Relaxed structures from a DFT study of a neutral Sn atom on Ga's site in H-covered GaN(0001)-2×2 with N adatoms

They can include metastable forms and reference structures, such as a clean host or a free molecule. Learned potentials proposed many of the starting structures, and made any amorphous part.

A slab (B3F9Ga59H15N63Sn), relaxed in r2SCAN+rVV10 with the first 45 atoms held:
150
Lattice="11.0051 0 0 -5.5026 9.5307 0 0 0 27.5" pbc="T T F"
F 0.544 0.077 6
F 2.546 1.078 6
F 7.915 2.021 6
F 6.047 3.254 6
F 8.049 4.255 6
F 2.412 5.198 6
F 0.545 6.431 6
F 2.546 7.432 6
F -3.091 8.375 6
B 1.834 0 6.457
B 7.337 3.177 6.457
B 1.834 6.354 6.457
H 7.337 0 6.987
H -0.917 1.588 6.987
H 4.586 1.588 6.987
H 1.834 3.177 6.987
H -0.917 4.765 6.987
H 4.585 4.765 6.987
H -3.668 6.354 6.987
H -0.917 7.942 6.987
H 4.585 7.942 6.987
N 1.834 0 7.997
N 7.337 0 7.997
N -0.917 1.588 7.997
N 4.586 1.588 7.997
N 1.834 3.177 7.997
N 7.337 3.177 7.997
N -0.917 4.765 7.997
N 4.585 4.765 7.997
N -3.668 6.354 7.997
N 1.834 6.354 7.997
N -0.917 7.942 7.997
N 4.585 7.942 7.997
Ga 3.668 0 8.635
Ga 9.171 0 8.635
Ga 0.917 1.588 8.635
Ga 6.42 1.588 8.635
Ga -1.834 3.177 8.635
Ga 3.668 3.177 8.635
Ga 0.917 4.765 8.635
Ga 6.42 4.765 8.635
Ga -1.834 6.354 8.635
Ga 3.668 6.354 8.635
Ga -4.585 7.942 8.635
Ga 0.917 7.942 8.635
N 3.674 0 10.578
N 9.171 0 10.569
N 0.914 1.594 10.585
N 6.416 1.583 10.576
N -1.827 3.176 10.578
N 3.668 3.177 10.569
N 0.914 4.759 10.578
N 6.416 4.771 10.583
N -1.834 6.353 10.568
N 3.675 6.354 10.576
N 0.914 7.948 10.582
N 6.417 7.937 10.578
Ga 7.337 0.004 11.23
Ga 4.586 1.587 11.225
Ga 10.085 1.59 11.233
Ga 1.835 3.18 11.233
Ga 7.339 3.173 11.213
Ga -0.916 4.764 11.225
Ga 4.582 4.767 11.23
Ga -3.667 6.357 11.23
Ga 1.837 6.351 11.214
Ga -0.92 7.943 11.23
Ga 4.586 7.941 11.225
Ga -3.666 9.528 11.217
N 7.342 0.008 13.173
N 4.585 1.589 13.164
N 10.079 1.587 13.18
N 1.84 3.184 13.18
N 7.341 3.168 13.164
N -0.918 4.767 13.164
N 4.576 4.765 13.173
N 1.84 6.346 13.164
N -3.661 6.361 13.173
N -0.927 7.94 13.172
N 4.585 7.943 13.164
N -3.664 9.523 13.171
Ga 3.676 0.009 13.823
Ga 0.918 1.587 13.787
Ga 6.409 1.59 13.826
Ga -1.833 3.19 13.824
Ga 3.679 3.168 13.828
Ga 0.906 4.771 13.823
Ga 6.421 4.764 13.781
Ga -1.828 6.344 13.831
Ga 3.672 6.363 13.826
Ga 0.918 7.941 13.781
Ga 6.408 7.94 13.823
Ga 3.671 9.517 13.828
N 0.918 1.588 15.723
N 6.42 4.765 15.699
N 0.917 7.942 15.699
N 3.684 0.018 15.782
N 6.395 1.589 15.781
N -1.827 3.199 15.782
N 3.685 3.159 15.785
N 0.894 4.771 15.782
N -1.821 6.332 15.784
N 3.681 6.375 15.781
N 6.396 7.938 15.782
N 3.676 9.508 15.785
Ga 1.834 0 16.347
Ga -0.916 1.589 16.347
Ga 1.834 3.177 16.345
Ga 7.321 3.193 16.375
Ga 4.608 4.771 16.373
Ga 7.331 6.333 16.373
Ga 1.828 6.375 16.374
Ga -0.895 7.937 16.374
Ga 1.818 9.515 16.373
Ga 4.586 1.588 16.526
Ga -0.917 4.765 16.526
Ga 4.586 7.941 16.526
N 10.06 1.589 18.273
N 1.85 3.205 18.271
N 7.298 3.209 18.28
N 4.634 4.786 18.279
N 7.33 6.305 18.277
N 1.828 6.406 18.279
N -0.87 7.925 18.28
N -3.654 9.506 18.274
N 1.795 9.501 18.277
N 4.573 1.589 18.734
N -0.911 4.755 18.734
N 4.591 7.953 18.735
Ga 6.42 4.767 19.018
Ga 0.918 7.944 19.018
Ga 9.04 0.113 19.084
Sn 0.919 1.591 19.088
Ga 6.565 1.589 19.064
Ga 9.04 3.064 19.089
Ga 3.637 3.347 19.084
Ga 1.08 4.823 19.083
Ga 3.596 6.228 19.067
Ga -1.907 6.48 19.064
Ga -4.423 7.885 19.084
Ga -1.867 9.361 19.089
N 8.244 1.587 20.281
N 2.756 4.773 20.279
N -2.748 7.933 20.28
H 6.419 4.769 20.591
H 0.92 7.944 20.591
H 0.925 1.596 20.807
H 8.221 1.586 21.297
H 2.768 4.793 21.295
H -2.737 7.913 21.296

A slab (B3F9Ga59H15N63Sn, net moment 1 μB), relaxed in r2SCAN+rVV10 with the first 45 atoms held:
150
Lattice="11.0051 0 0 -5.5026 9.5307 0 0 0 27.5" pbc="T T F"
F 0.544 0.077 6
F 2.546 1.078 6
F 7.915 2.021 6
F 6.047 3.254 6
F 8.049 4.255 6
F 2.412 5.198 6
F 0.545 6.431 6
F 2.546 7.432 6
F -3.091 8.375 6
B 1.834 0 6.457
B 7.337 3.177 6.457
B 1.834 6.354 6.457
H 7.337 0 6.987
H -0.917 1.588 6.987
H 4.586 1.588 6.987
H 1.834 3.177 6.987
H -0.917 4.765 6.987
H 4.585 4.765 6.987
H -3.668 6.354 6.987
H -0.917 7.942 6.987
H 4.585 7.942 6.987
N 1.834 0 7.997
N 7.337 0 7.997
N -0.917 1.588 7.997
N 4.586 1.588 7.997
N 1.834 3.177 7.997
N 7.337 3.177 7.997
N -0.917 4.765 7.997
N 4.585 4.765 7.997
N -3.668 6.354 7.997
N 1.834 6.354 7.997
N -0.917 7.942 7.997
N 4.585 7.942 7.997
Ga 3.668 0 8.635
Ga 9.171 0 8.635
Ga 0.917 1.588 8.635
Ga 6.42 1.588 8.635
Ga -1.834 3.177 8.635
Ga 3.668 3.177 8.635
Ga 0.917 4.765 8.635
Ga 6.42 4.765 8.635
Ga -1.834 6.354 8.635
Ga 3.668 6.354 8.635
Ga -4.585 7.942 8.635
Ga 0.917 7.942 8.635
N 3.674 0.002 10.576
N 9.174 0.001 10.568
N 0.915 1.596 10.583
N 6.415 1.585 10.576
N -1.828 3.177 10.577
N 3.668 3.177 10.568
N 0.916 4.758 10.576
N 6.414 4.771 10.583
N -1.836 6.351 10.568
N 3.675 6.352 10.576
N 0.915 7.946 10.583
N 6.417 7.936 10.577
Ga 7.339 0.005 11.224
Ga -0.918 1.591 11.233
Ga 4.585 1.59 11.227
Ga 1.838 3.181 11.235
Ga 7.338 3.176 11.215
Ga -0.914 4.763 11.224
Ga 4.58 4.764 11.235
Ga 1.838 6.347 11.217
Ga -3.67 6.356 11.233
Ga -0.923 7.943 11.224
Ga 4.586 7.939 11.224
Ga -3.668 9.529 11.215
N 7.347 0.011 13.162
N 4.583 1.593 13.165
N 10.083 1.591 13.176
N 1.847 3.186 13.178
N 7.34 3.174 13.164
N -0.913 4.764 13.161
N 4.571 4.759 13.178
N 1.842 6.34 13.168
N -3.668 6.359 13.176
N -0.932 7.939 13.162
N 4.585 7.939 13.161
N -3.668 9.526 13.164
Ga 3.671 0.01 13.816
Ga 0.924 1.595 13.793
Ga 6.41 1.591 13.816
Ga -1.832 3.19 13.822
Ga 0.907 4.759 13.833
Ga 6.41 4.763 13.793
Ga -1.83 6.339 13.819
Ga 3.679 6.359 13.833
Ga 0.917 7.943 13.759
Ga 6.407 7.947 13.822
Ga 3.679 9.519 13.819
Ga 3.675 3.166 13.854
N 0.929 1.608 15.715
N 6.397 4.765 15.715
N 0.913 7.949 15.668
N 3.676 0.014 15.761
N 6.404 1.589 15.761
N 3.684 3.149 15.815
N -1.828 3.202 15.775
N 0.895 4.755 15.79
N -1.828 6.324 15.767
N 3.688 6.368 15.79
N 6.395 7.95 15.775
N 3.691 9.511 15.767
Ga 1.819 6.38 16.334
Ga -0.901 7.935 16.341
Ga 1.832 9.513 16.341
Ga 1.827 0.023 16.365
Ga -0.896 1.595 16.356
Ga 1.84 3.168 16.431
Ga 7.32 3.195 16.365
Ga 4.59 4.756 16.431
Ga 7.321 6.339 16.356
Ga 4.6 1.564 16.516
Ga -0.923 4.765 16.514
Ga 4.588 7.947 16.514
N 1.794 6.423 18.217
N -0.88 7.908 18.237
N 1.845 9.482 18.237
N 1.813 0.055 18.269
N -0.881 1.604 18.255
N 7.3 3.223 18.269
N 7.305 6.33 18.255
N 1.794 3.181 18.359
N 4.602 4.802 18.359
N 4.662 1.455 18.593
N -0.943 4.772 18.697
N 4.593 7.968 18.697
Ga 9.101 0.15 19.024
Ga 0.889 1.588 19.021
Ga 6.615 1.561 19.009
Ga 9.078 3.039 19.032
Ga 1.03 4.845 19.036
Ga 6.435 4.789 19.021
Ga 3.543 6.296 19.035
Ga -1.929 6.49 19.024
Ga -4.419 7.954 19.032
Ga 0.906 7.962 18.974
Ga -1.908 9.348 19.009
Sn 3.62 3.26 19.466
N 8.258 1.58 20.239
N -2.746 7.934 20.239
N 2.573 5.075 20.348
H 0.896 7.978 20.549
H 0.855 1.54 20.597
H 6.493 4.795 20.597
H 8.242 1.575 21.254
H -2.734 7.946 21.254
H 2.519 5.167 21.359

A slab (B3F9Ga59H15N63Sn), relaxed in r2SCAN+rVV10 with the first 45 atoms held:
150
Lattice="11.0051 0 0 -5.5026 9.5307 0 0 0 27.5" pbc="T T F"
F 0.544 0.077 6
F 2.546 1.078 6
F 7.915 2.021 6
F 6.047 3.254 6
F 8.049 4.255 6
F 2.412 5.198 6
F 0.545 6.431 6
F 2.546 7.432 6
F -3.091 8.375 6
B 1.834 0 6.457
B 7.337 3.177 6.457
B 1.834 6.354 6.457
H 7.337 0 6.987
H -0.917 1.588 6.987
H 4.586 1.588 6.987
H 1.834 3.177 6.987
H -0.917 4.765 6.987
H 4.585 4.765 6.987
H -3.668 6.354 6.987
H -0.917 7.942 6.987
H 4.585 7.942 6.987
N 1.834 0 7.997
N 7.337 0 7.997
N -0.917 1.588 7.997
N 4.586 1.588 7.997
N 1.834 3.177 7.997
N 7.337 3.177 7.997
N -0.917 4.765 7.997
N 4.585 4.765 7.997
N -3.668 6.354 7.997
N 1.834 6.354 7.997
N -0.917 7.942 7.997
N 4.585 7.942 7.997
Ga 3.668 0 8.635
Ga 9.171 0 8.635
Ga 0.917 1.588 8.635
Ga 6.42 1.588 8.635
Ga -1.834 3.177 8.635
Ga 3.668 3.177 8.635
Ga 0.917 4.765 8.635
Ga 6.42 4.765 8.635
Ga -1.834 6.354 8.635
Ga 3.668 6.354 8.635
Ga -4.585 7.942 8.635
Ga 0.917 7.942 8.635
N 9.174 0 10.569
N 0.91 1.594 10.581
N 6.419 1.583 10.578
N -1.824 3.177 10.577
N 3.667 3.179 10.57
N 0.913 4.762 10.577
N 6.418 4.774 10.581
N -1.836 6.351 10.569
N 3.673 6.357 10.577
N 0.915 7.945 10.581
N 6.415 7.934 10.577
N -1.829 9.529 10.578
Ga 4.586 1.587 11.221
Ga 10.084 1.59 11.239
Ga 1.829 3.181 11.227
Ga 7.342 3.179 11.21
Ga -0.916 4.764 11.231
Ga 4.585 4.772 11.227
Ga 1.837 6.35 11.222
Ga -3.667 6.358 11.239
Ga -0.918 7.938 11.226
Ga 4.586 7.941 11.231
Ga -3.673 9.527 11.21
Ga 1.839 9.529 11.227
N 7.349 -0.001 13.166
N 4.585 1.589 13.165
N 10.077 1.587 13.184
N 1.83 3.185 13.167
N 7.347 3.178 13.157
N -0.918 4.766 13.17
N 4.58 4.773 13.167
N 1.839 6.345 13.176
N -3.662 6.362 13.185
N -0.922 7.931 13.166
N 4.585 7.943 13.17
N -3.675 9.522 13.157
Ga 0.92 1.587 13.793
Ga 6.426 1.59 13.789
Ga -1.829 3.189 13.836
Ga 3.666 3.181 13.795
Ga 0.904 4.766 13.836
Ga 6.419 4.762 13.794
Ga -1.827 6.342 13.841
Ga 3.674 6.366 13.836
Ga 0.917 7.943 13.793
Ga 6.407 7.944 13.836
Ga -1.839 9.525 13.788
Ga 3.675 9.518 13.841
N 0.93 1.588 15.715
N 6.483 1.59 15.731
N 3.638 3.231 15.734
N 6.414 4.754 15.716
N 0.911 7.953 15.715
N -1.867 9.474 15.729
N -1.812 3.201 15.793
N 0.884 4.773 15.793
N -1.824 6.322 15.796
N 3.678 6.385 15.793
N 6.387 7.935 15.793
N 3.692 9.506 15.796
Ga 1.807 -0.001 16.403
Ga -0.891 1.589 16.379
Ga 1.807 3.178 16.403
Ga 7.351 3.201 16.403
Ga 4.599 4.79 16.403
Ga 7.324 6.332 16.38
Ga 1.822 6.376 16.38
Ga -0.904 7.918 16.402
Ga 1.849 9.508 16.402
Ga -0.917 4.765 16.544
Ga 4.586 7.942 16.544
Sn 4.586 1.586 16.664
N 1.842 0.037 18.311
N -0.863 1.59 18.278
N 1.842 3.144 18.311
N 7.303 3.19 18.312
N 4.613 4.743 18.312
N 7.31 6.309 18.278
N 1.808 6.401 18.278
N -0.89 7.968 18.311
N 1.801 9.521 18.311
N -0.917 4.767 18.72
N 4.587 7.943 18.72
Ga 0.926 1.59 19.03
Ga 6.416 4.76 19.031
Ga 0.914 7.951 19.03
Ga 9.098 0.148 19.057
Ga 9.098 3.03 19.059
Ga 1.081 4.777 19.058
Ga 3.578 6.218 19.059
Ga -1.924 6.492 19.058
Ga -4.421 7.934 19.058
N 4.586 1.59 19.178
Ga 6.601 1.589 19.214
Ga 3.578 3.334 19.214
Ga -1.924 9.376 19.214
N 8.31 1.589 20.303
N 2.723 4.815 20.303
N -2.779 7.895 20.303
H 0.9 1.59 20.605
H 6.429 4.781 20.605
H 0.927 7.929 20.605
H 8.353 1.589 21.318
H 2.702 4.852 21.318
H -2.799 7.859 21.318

A slab (B3F9Ga59H15N63Sn, net moment 1 μB), relaxed in r2SCAN+rVV10 with the first 45 atoms held:
150
Lattice="11.0051 0 0 -5.5026 9.5307 0 0 0 27.5" pbc="T T F"
F 0.544 0.077 6
F 2.546 1.078 6
F 7.915 2.021 6
F 6.047 3.254 6
F 8.049 4.255 6
F 2.412 5.198 6
F 0.545 6.431 6
F 2.546 7.432 6
F -3.091 8.375 6
B 1.834 0 6.457
B 7.337 3.177 6.457
B 1.834 6.354 6.457
H 7.337 0 6.987
H -0.917 1.588 6.987
H 4.586 1.588 6.987
H 1.834 3.177 6.987
H -0.917 4.765 6.987
H 4.585 4.765 6.987
H -3.668 6.354 6.987
H -0.917 7.942 6.987
H 4.585 7.942 6.987
N 1.834 0 7.997
N 7.337 0 7.997
N -0.917 1.588 7.997
N 4.586 1.588 7.997
N 1.834 3.177 7.997
N 7.337 3.177 7.997
N -0.917 4.765 7.997
N 4.585 4.765 7.997
N -3.668 6.354 7.997
N 1.834 6.354 7.997
N -0.917 7.942 7.997
N 4.585 7.942 7.997
Ga 3.668 0 8.635
Ga 9.171 0 8.635
Ga 0.917 1.588 8.635
Ga 6.42 1.588 8.635
Ga -1.834 3.177 8.635
Ga 3.668 3.177 8.635
Ga 0.917 4.765 8.635
Ga 6.42 4.765 8.635
Ga -1.834 6.354 8.635
Ga 3.668 6.354 8.635
Ga -4.585 7.942 8.635
Ga 0.917 7.942 8.635
N 9.175 0 10.569
N 0.91 1.594 10.581
N 6.42 1.583 10.577
N -1.824 3.177 10.577
N 3.667 3.179 10.569
N 0.912 4.763 10.577
N 6.418 4.774 10.581
N -1.836 6.351 10.569
N 3.673 6.357 10.577
N 0.916 7.944 10.581
N 6.415 7.933 10.577
N -1.829 9.528 10.577
Ga 4.586 1.587 11.218
Ga 10.083 1.59 11.24
Ga 1.828 3.181 11.225
Ga 7.343 3.179 11.209
Ga -0.916 4.764 11.232
Ga 4.585 4.773 11.225
Ga 1.837 6.349 11.224
Ga -3.667 6.358 11.24
Ga -0.918 7.937 11.225
Ga 4.586 7.941 11.232
Ga -3.673 9.526 11.209
Ga 1.839 9.528 11.225
N 4.585 1.589 13.158
N 10.076 1.587 13.187
N 1.828 3.186 13.164
N 7.349 3.179 13.155
N -0.918 4.766 13.171
N 4.581 4.775 13.164
N 1.84 6.344 13.178
N -3.662 6.363 13.187
N -0.922 7.929 13.164
N 4.585 7.943 13.171
N -3.677 9.522 13.155
N 1.847 9.528 13.164
Ga 0.921 1.587 13.795
Ga 6.427 1.59 13.782
Ga -1.83 3.19 13.838
Ga 3.666 3.182 13.787
Ga 0.904 4.765 13.838
Ga 6.419 4.761 13.795
Ga -1.825 6.342 13.843
Ga 3.675 6.365 13.838
Ga 0.916 7.944 13.794
Ga 6.406 7.945 13.838
Ga -1.839 9.525 13.782
Ga 3.674 9.517 13.843
N 0.932 1.588 15.717
N 6.486 1.589 15.712
N 3.636 3.233 15.716
N 6.413 4.753 15.717
N 0.91 7.954 15.717
N -1.868 9.474 15.712
N -1.813 3.202 15.796
N 0.885 4.772 15.796
N -1.823 6.322 15.799
N 3.679 6.385 15.796
N 6.387 7.936 15.796
N 3.69 9.505 15.799
Ga 1.815 0 16.403
Ga -0.89 1.589 16.379
Ga 1.815 3.177 16.403
Ga 7.347 3.193 16.403
Ga 4.595 4.782 16.403
Ga 7.323 6.33 16.379
Ga 1.821 6.377 16.379
Ga -0.907 7.926 16.402
Ga 1.843 9.514 16.402
Ga -0.917 4.765 16.544
Ga 4.586 7.942 16.544
Sn 4.586 1.587 16.651
N 1.852 0.04 18.314
N -0.863 1.589 18.278
N 1.852 3.137 18.314
N 7.293 3.181 18.314
N 4.611 4.73 18.314
N 7.309 6.308 18.278
N 1.807 6.4 18.278
N -0.892 7.978 18.314
N 1.79 9.527 18.314
N -0.917 4.765 18.717
N 4.585 7.942 18.717
Ga 0.926 1.589 19.029
Ga 6.415 4.757 19.029
Ga 0.912 7.951 19.029
Ga 9.091 0.151 19.054
Ga 9.091 3.026 19.055
Ga 1.087 4.771 19.055
Ga 3.578 6.209 19.055
Ga -1.925 6.499 19.054
Ga -4.415 7.937 19.055
Ga 6.58 1.589 19.236
Ga 3.588 3.316 19.237
Ga -1.915 9.392 19.237
N 4.585 1.589 19.405
N 8.307 1.588 20.305
N 2.725 4.811 20.305
N -2.778 7.897 20.305
H 0.9 1.588 20.605
H 6.428 4.78 20.605
H 0.925 7.928 20.605
H 8.361 1.588 21.319
H 2.697 4.859 21.319
H -2.805 7.849 21.319

A slab (B3F9Ga59H15N63Sn), relaxed in r2SCAN+rVV10 with the first 45 atoms held:
150
Lattice="11.0051 0 0 -5.5026 9.5307 0 0 0 27.5" pbc="T T F"
F 0.544 0.077 6
F 2.546 1.078 6
F 7.915 2.021 6
F 6.047 3.254 6
F 8.049 4.255 6
F 2.412 5.198 6
F 0.545 6.431 6
F 2.546 7.432 6
F -3.091 8.375 6
B 1.834 0 6.457
B 7.337 3.177 6.457
B 1.834 6.354 6.457
H 7.337 0 6.987
H -0.917 1.588 6.987
H 4.586 1.588 6.987
H 1.834 3.177 6.987
H -0.917 4.765 6.987
H 4.585 4.765 6.987
H -3.668 6.354 6.987
H -0.917 7.942 6.987
H 4.585 7.942 6.987
N 1.834 0 7.997
N 7.337 0 7.997
N -0.917 1.588 7.997
N 4.586 1.588 7.997
N 1.834 3.177 7.997
N 7.337 3.177 7.997
N -0.917 4.765 7.997
N 4.585 4.765 7.997
N -3.668 6.354 7.997
N 1.834 6.354 7.997
N -0.917 7.942 7.997
N 4.585 7.942 7.997
Ga 3.668 0 8.635
Ga 9.171 0 8.635
Ga 0.917 1.588 8.635
Ga 6.42 1.588 8.635
Ga -1.834 3.177 8.635
Ga 3.668 3.177 8.635
Ga 0.917 4.765 8.635
Ga 6.42 4.765 8.635
Ga -1.834 6.354 8.635
Ga 3.668 6.354 8.635
Ga -4.585 7.942 8.635
Ga 0.917 7.942 8.635
N 0.914 1.594 10.589
N 6.418 1.583 10.576
N -1.829 3.178 10.575
N 3.668 3.177 10.574
N 0.914 4.759 10.582
N 6.418 4.771 10.582
N -1.834 6.355 10.568
N 3.676 6.355 10.576
N 0.913 7.949 10.582
N 6.416 7.935 10.576
N -1.826 9.53 10.575
N 3.668 9.529 10.568
Ga 7.337 0.003 11.232
Ga 4.59 1.583 11.223
Ga 10.078 1.589 11.228
Ga 1.835 3.18 11.236
Ga 7.338 3.173 11.218
Ga -0.921 4.765 11.223
Ga 4.585 4.771 11.228
Ga -3.667 6.357 11.233
Ga 1.838 6.355 11.212
Ga -0.92 7.943 11.234
Ga 4.587 7.941 11.229
Ga -3.664 9.522 11.211
N 7.343 0.008 13.174
N 4.591 1.583 13.163
N 10.068 1.586 13.171
N 1.84 3.185 13.201
N 7.343 3.168 13.168
N -0.926 4.769 13.163
N 4.581 4.771 13.172
N -3.662 6.362 13.174
N 1.843 6.354 13.163
N -0.928 7.942 13.177
N 4.585 7.942 13.168
N -3.66 9.513 13.162
Ga 0.905 1.564 13.748
Ga 3.675 0.01 13.836
Ga 6.415 1.589 13.835
Ga -1.831 3.188 13.836
Ga 3.701 3.168 13.802
Ga 0.894 4.791 13.797
Ga 6.427 4.765 13.789
Ga -1.832 6.348 13.839
Ga 3.674 6.365 13.837
Ga 0.916 7.947 13.789
Ga 6.407 7.937 13.832
Ga 3.67 9.515 13.837
N 0.869 1.505 15.68
N 6.435 4.765 15.706
N 0.91 7.955 15.706
N 3.678 0.028 15.792
N 6.41 1.587 15.787
N -1.815 3.199 15.792
N 3.771 3.153 15.772
N 0.845 4.843 15.768
N -1.83 6.344 15.79
N 3.677 6.369 15.794
N 6.387 7.925 15.785
N 3.67 9.493 15.788
Ga 10.057 1.567 16.396
Sn 1.823 3.158 16.408
Ga 7.331 3.192 16.393
Ga 4.644 4.793 16.404
Ga 7.328 6.337 16.391
Ga 1.83 6.418 16.404
Ga -0.901 7.945 16.393
Ga -3.671 9.492 16.397
Ga 1.824 9.515 16.391
Ga 4.629 1.558 16.577
Ga -0.964 4.787 16.577
Ga 4.585 7.94 16.556
N 1.816 0.038 18.293
N -0.875 1.592 18.293
N 7.321 3.213 18.294
N 4.623 4.767 18.303
N 7.318 6.32 18.291
N 1.817 6.387 18.303
N -0.878 7.947 18.294
N 1.815 9.498 18.291
N 1.81 3.136 18.427
N 4.591 1.592 18.749
N -0.916 4.772 18.749
N 4.589 7.949 18.729
Ga 6.429 4.767 19.034
Ga 0.914 7.951 19.034
Ga 9.086 0.139 19.079
Ga 0.889 1.539 19.084
Ga 6.592 1.59 19.087
Ga 9.089 3.037 19.09
Ga 3.596 6.228 19.085
Ga -1.919 6.504 19.086
Ga -4.422 7.938 19.079
Ga -1.914 9.39 19.09
Ga 3.626 3.33 19.156
Ga 1.071 4.805 19.156
N 8.261 1.586 20.286
N 2.772 4.801 20.319
N -2.757 7.947 20.285
H 0.87 1.507 20.649
H 6.426 4.766 20.606
H 0.914 7.947 20.606
H 8.261 1.584 21.302
H 2.786 4.826 21.335
H -2.758 7.945 21.301

A slab (B3F9Ga59H15N63Sn), relaxed in r2SCAN+rVV10 with the first 45 atoms held:
150
Lattice="11.0051 0 0 -5.5026 9.5307 0 0 0 27.5" pbc="T T F"
F 0.544 0.077 6
F 2.546 1.078 6
F 7.915 2.021 6
F 6.047 3.254 6
F 8.049 4.255 6
F 2.412 5.198 6
F 0.545 6.431 6
F 2.546 7.432 6
F -3.091 8.375 6
B 1.834 0 6.457
B 7.337 3.177 6.457
B 1.834 6.354 6.457
H 7.337 0 6.987
H -0.917 1.588 6.987
H 4.586 1.588 6.987
H 1.834 3.177 6.987
H -0.917 4.765 6.987
H 4.585 4.765 6.987
H -3.668 6.354 6.987
H -0.917 7.942 6.987
H 4.585 7.942 6.987
N 1.834 0 7.997
N 7.337 0 7.997
N -0.917 1.588 7.997
N 4.586 1.588 7.997
N 1.834 3.177 7.997
N 7.337 3.177 7.997
N -0.917 4.765 7.997
N 4.585 4.765 7.997
N -3.668 6.354 7.997
N 1.834 6.354 7.997
N -0.917 7.942 7.997
N 4.585 7.942 7.997
Ga 3.668 0 8.635
Ga 9.171 0 8.635
Ga 0.917 1.588 8.635
Ga 6.42 1.588 8.635
Ga -1.834 3.177 8.635
Ga 3.668 3.177 8.635
Ga 0.917 4.765 8.635
Ga 6.42 4.765 8.635
Ga -1.834 6.354 8.635
Ga 3.668 6.354 8.635
Ga -4.585 7.942 8.635
Ga 0.917 7.942 8.635
N 9.171 0 10.569
N 0.908 1.587 10.582
N 6.424 1.581 10.576
N -1.828 3.177 10.579
N 3.668 3.177 10.588
N 0.908 4.766 10.576
N 6.425 4.773 10.582
N -1.834 6.354 10.569
N 3.672 6.362 10.576
N 0.914 7.947 10.586
N 6.417 7.937 10.579
N -1.83 9.523 10.576
Ga 4.598 1.567 11.198
Ga 10.077 1.589 11.239
Ga 1.81 3.18 11.202
Ga 7.341 3.173 11.225
Ga -0.923 4.765 11.235
Ga 4.595 4.788 11.202
Ga -3.663 6.363 11.239
Ga 1.835 6.352 11.226
Ga -0.918 7.937 11.239
Ga 4.589 7.948 11.235
Ga -3.667 9.525 11.225
Ga 1.839 9.528 11.239
N 4.63 1.511 13.147
N 10.06 1.587 13.182
N 1.749 3.185 13.154
N 7.336 3.168 13.178
N -0.934 4.768 13.173
N 4.621 4.844 13.153
N 1.843 6.339 13.179
N -3.652 6.377 13.182
N -0.92 7.927 13.181
N 4.592 7.958 13.173
N -3.66 9.527 13.178
N 1.85 9.525 13.181
Ga 0.877 1.558 13.813
Ga 6.466 4.785 13.813
Ga 0.919 7.938 13.809
Ga 6.454 1.568 13.863
Ga -1.832 3.188 13.857
Sn 3.673 3.169 13.878
Ga 0.866 4.795 13.865
Ga -1.828 6.344 13.861
Ga 3.668 6.413 13.865
Ga 6.409 7.946 13.857
Ga -1.834 9.491 13.863
Ga 3.674 9.52 13.861
N 0.918 1.591 15.724
N 6.416 4.766 15.724
N 0.918 7.94 15.722
N 3.683 0.025 15.808
N 6.389 1.588 15.807
N -1.825 3.2 15.804
N 0.889 4.765 15.81
N -1.822 6.332 15.806
N 3.682 6.377 15.81
N 6.394 7.946 15.804
N 3.681 9.509 15.806
N 3.681 3.154 15.93
Ga 1.826 0.016 16.414
Ga -0.906 1.589 16.41
Ga 7.327 3.192 16.414
Ga 7.33 6.345 16.41
Ga 1.824 6.371 16.418
Ga -0.896 7.938 16.411
Ga 1.827 9.511 16.411
Ga 1.782 3.161 16.458
Ga 4.625 4.803 16.458
Ga 4.606 1.552 16.639
Ga -0.927 4.767 16.583
Ga 4.588 7.951 16.583
N 1.815 0.039 18.311
N -0.877 1.592 18.306
N 1.802 3.144 18.343
N 7.314 3.214 18.311
N 4.631 4.777 18.344
N 7.315 6.322 18.306
N 1.814 6.39 18.314
N -0.878 7.946 18.308
N 1.812 9.499 18.308
N -0.921 4.769 18.749
N 4.585 7.948 18.75
N 4.587 1.586 18.768
Ga 0.916 7.947 19.048
Ga 9.088 0.145 19.091
Ga 0.908 1.58 19.064
Ga 6.589 1.59 19.106
Ga 9.088 3.037 19.094
Ga 3.582 3.326 19.113
Ga 1.073 4.775 19.112
Ga 6.433 4.77 19.064
Ga 3.582 6.223 19.114
Ga -1.918 6.498 19.091
Ga -4.423 7.944 19.092
Ga -1.92 9.384 19.108
N 8.258 1.59 20.299
N 2.744 4.777 20.314
N -2.755 7.939 20.299
H 0.896 1.561 20.635
H 6.457 4.769 20.635
H 0.916 7.947 20.62
H 8.261 1.589 21.315
H 2.743 4.778 21.331
H -2.755 7.936 21.315
